Relaxed point defects in Ti6C5 (C2/m)

Each is one defect in a periodic cell, named by the atoms that it adds and removes. Nearby atoms may have rearranged, and its site needn't be the most stable one. Unless it was free, the lattice is the bulk crystal's, which may come from another functional.

Ir in place of one Ti atom (C40IrTi47), relaxed in r2SCAN:
88
Lattice="3.572 0 -10.0083 -10.6329 0 -0.0057 3.5305 9.1807 5.007" pbc="T T T"
C -1.75 0 -10.009
Ir -6.227 1.598 -8.771
Ti -0.914 1.614 -8.78
C -2.647 1.536 -7.516
C 2.662 1.526 -7.495
C -5.285 3.074 -7.496
C 0.019 3.059 -7.515
Ti 0.981 1.617 -6.251
Ti -1.852 0 -6.187
Ti -4.367 1.603 -6.24
Ti -1.698 2.975 -6.237
Ti 3.619 2.971 -6.245
Ti -4.522 4.575 -6.207
Ti 0.808 4.596 -6.185
Ti -1.703 6.203 -6.234
Ti 3.61 6.212 -6.229
C -8.842 0 -5.016
C -3.531 0 -5.007
C -6.188 1.535 -5.019
C -0.867 1.529 -5.014
C -3.535 3.06 -5.012
C 1.792 3.063 -5.005
C -0.874 4.589 -5.006
C 4.44 4.591 -5.004
C -3.532 6.121 -5.009
C 1.784 6.12 -5.001
C -0.881 7.659 -5.003
C 4.443 7.657 -5
C 7.096 9.169 -5.006
Ti -5.213 0 -3.828
Ti 0.11 0.004 -3.833
Ti -8.013 1.614 -3.779
Ti -2.705 1.609 -3.78
Ti -5.358 2.978 -3.776
Ti -0.045 2.977 -3.783
Ti -2.555 4.588 -3.831
Ti 2.759 4.592 -3.826
Ti -5.364 6.2 -3.776
Ti -0.042 6.201 -3.772
Ti -2.698 7.568 -3.772
Ti 2.613 7.571 -3.772
Ti 0.099 9.178 -3.815
Ti 5.429 9.179 -3.82
C -4.43 1.534 -2.503
C 0.895 1.534 -2.489
C -7.089 3.054 -2.506
C -1.767 3.053 -2.507
C -1.769 6.119 -2.5
C 3.555 6.121 -2.498
C 0.891 7.648 -2.498
C -4.42 7.661 -2.511
Ti -3.643 0.003 -1.182
Ti -6.154 1.609 -1.226
Ti -0.824 1.619 -1.228
Ti -3.494 2.98 -1.238
Ti 1.826 2.974 -1.219
Ti -6.294 4.592 -1.187
Ti -0.976 4.584 -1.175
Ti -3.487 6.204 -1.23
Ti 1.831 6.204 -1.23
Ti -0.818 7.552 -1.215
Ti 4.485 7.564 -1.225
Ti -3.626 9.179 -1.189
C -7.964 1.519 -0.007
C -2.644 1.533 0.002
C -5.321 3.061 0.003
C -0.014 3.102 -0.048
C -7.982 4.576 0.002
C -2.662 4.591 0.001
C -5.318 6.119 -0.003
C 0.004 6.125 0.01
C -2.657 7.653 -0.002
C 2.663 7.653 0.005
Ti -7.15 2.965 1.225
Ti -1.806 2.978 1.221
Ti -4.333 4.592 1.183
Ti 0.974 4.574 1.18
Ti -7.141 6.207 1.225
Ti -1.831 6.207 1.233
Ti -4.483 7.573 1.225
Ti 0.831 7.565 1.234
C -3.551 6.124 2.503
C 1.769 6.132 2.505
C -6.208 7.655 2.501
C -0.891 7.65 2.507
Ti -2.618 7.568 3.778
Ti 2.704 7.574 3.783
Ti -5.42 9.177 3.827

Ir in place of one C atom (C39IrTi48), relaxed in r2SCAN:
88
Lattice="3.572 0 -10.0083 -10.6329 0 -0.0057 3.5305 9.1807 5.007" pbc="T T T"
Ti -6.107 1.678 -8.896
Ti -3.423 0.016 -8.837
Ti -0.915 1.621 -8.794
Ir 2.679 1.028 -7.506
C -2.637 1.539 -7.509
C -5.283 3.059 -7.52
C 0.008 3.059 -7.499
Ti 3.584 6.138 -6.271
Ti -1.852 0.016 -6.181
Ti -4.36 1.621 -6.225
Ti -1.735 3.007 -6.231
Ti 3.633 3.006 -6.185
Ti -4.497 4.591 -6.197
Ti 0.784 4.599 -6.171
Ti -1.716 6.199 -6.218
Ti 0.832 1.678 -6.123
C 4.384 7.564 -5.11
C -0.907 1.551 -4.973
C -3.534 3.075 -5.003
C 1.777 3.085 -4.97
C -0.891 4.611 -4.99
C 4.44 4.587 -5.008
C -3.54 6.129 -5.004
C 1.769 6.112 -5
C -0.886 7.67 -4.997
C -6.155 1.542 -4.937
Ti 5.226 9.052 -4.162
Ti 0.108 0.002 -3.808
Ti -2.699 1.632 -3.777
Ti -5.341 3.004 -3.755
Ti -0.062 3.02 -3.752
Ti -2.576 4.622 -3.813
Ti 2.757 4.607 -3.81
Ti -5.364 6.196 -3.794
Ti -0.062 6.22 -3.767
Ti -2.732 7.621 -3.777
Ti 2.593 7.559 -3.798
Ti -8.023 1.636 -3.735
C -4.423 1.545 -2.505
C 0.893 1.551 -2.502
C -7.068 3.085 -2.503
C -1.779 3.085 -2.507
C -1.778 6.153 -2.495
C 3.564 6.153 -2.509
C 0.893 7.658 -2.502
C -4.423 7.797 -2.505
Ti -0.824 1.636 -1.275
Ti -3.506 3.004 -1.255
Ti 1.848 3.02 -1.252
Ti -8.955 0.002 -1.201
Ti -6.147 1.632 -1.233
Ti -6.271 4.622 -1.196
Ti -0.971 4.607 -1.194
Ti -3.483 6.196 -1.216
Ti 1.848 6.22 -1.237
Ti -0.807 7.559 -1.206
Ti 4.518 7.621 -1.227
Ti -3.44 9.052 -0.843
C -2.691 1.542 -0.073
C -7.94 1.551 -0.036
C -5.313 3.075 -0.007
C 0.009 3.085 -0.034
C -7.956 4.611 -0.019
C -2.654 4.587 0.004
C -5.307 6.129 -0.005
C 0.017 6.112 -0.004
C 2.672 7.67 -0.007
C 0.017 9.18 0.016
C -2.598 7.564 0.106
C -5.286 9.176 0.104
Ti -7.112 3.007 1.221
Ti -1.847 3.006 1.181
Ti -4.35 4.591 1.187
Ti 1.001 4.599 1.166
Ti -7.131 6.199 1.208
Ti 0.85 7.561 1.226
Ti -1.625 9.17 1.25
Ti -1.798 6.138 1.267
Ti -4.491 7.532 1.283
C -3.557 6.1 2.522
C 1.771 6.1 2.482
C -6.209 7.641 2.499
C -0.893 7.62 2.502
Ti 2.705 7.532 3.721
Ti -2.636 7.561 3.779
Ti -0.161 9.17 3.754
C 3.5 9.176 4.9
C -1.803 9.18 4.989
